Relaxed structures: TiF2Br2

Biaxial strain was applied to TiF2Br2 in the (010) plane. Positive strain is tensile. Indices refer to the conventional cell of the ordered crystal (Cmmm). The atoms and the rest of the lattice relaxed, so that the only stress is the imposed one.

TiF2Br2 (Cmmm), unstable to distortion according to a learned potential, relaxed in PBE+D3(BJ) (GPAW):
{"group": "Cmmm", "cell": {"a": 3.91, "b": 16.016, "c": 3.905}, "sites": [["Br", "4j", 0, 0.3498, 0.5], ["F", "2b", 0, 0.5, 0], ["F", "2d", 0, 0, 0.5], ["Ti", "2c", 0, 0.5, 0.5]]}

TiF2Br2 (Cmmm), -2% biaxial strain in the (010) plane, relaxed in PBE+D3(BJ) (GPAW):
{"group": "Cmmm", "cell": {"a": 3.832, "b": 16.09, "c": 3.827}, "sites": [["Br", "4j", 0, 0.3501, 0.5], ["F", "2b", 0, 0.5, 0], ["F", "2d", 0, 0, 0.5], ["Ti", "2c", 0, 0.5, 0.5]]}

TiF2Br2 (Cmmm), -1% biaxial strain in the (010) plane, relaxed in PBE+D3(BJ) (GPAW):
{"group": "Cmmm", "cell": {"a": 3.871, "b": 16.054, "c": 3.866}, "sites": [["Br", "4j", 0, 0.35, 0.5], ["F", "2b", 0, 0.5, 0], ["F", "2d", 0, 0, 0.5], ["Ti", "2c", 0, 0.5, 0.5]]}

TiF2Br2 (Cmmm), +1% biaxial strain in the (010) plane, relaxed in PBE+D3(BJ) (GPAW):
{"group": "Cmmm", "cell": {"a": 3.949, "b": 15.981, "c": 3.944}, "sites": [["Br", "4j", 0, 0.3497, 0.5], ["F", "2b", 0, 0.5, 0], ["F", "2d", 0, 0, 0.5], ["Ti", "2c", 0, 0.5, 0.5]]}

TiF2Br2 (Cmmm), +2% biaxial strain in the (010) plane, relaxed in PBE+D3(BJ) (GPAW):
{"group": "Cmmm", "cell": {"a": 3.988, "b": 15.942, "c": 3.983}, "sites": [["Br", "4j", 0, 0.3496, 0.5], ["F", "2b", 0, 0.5, 0], ["F", "2d", 0, 0, 0.5], ["Ti", "2c", 0, 0.5, 0.5]]}

TiF2Br2 (Cmmm), +2% biaxial strain in the (010) plane, other dimensions held, relaxed in PBE+D3(BJ) (GPAW):
{"group": "Cmmm", "cell": {"a": 3.988, "b": 16.018, "c": 3.983}, "sites": [["Br", "4j", 0, 0.3503, 0.5], ["F", "2b", 0, 0.5, 0], ["F", "2d", 0, 0, 0.5], ["Ti", "2c", 0, 0.5, 0.5]]}
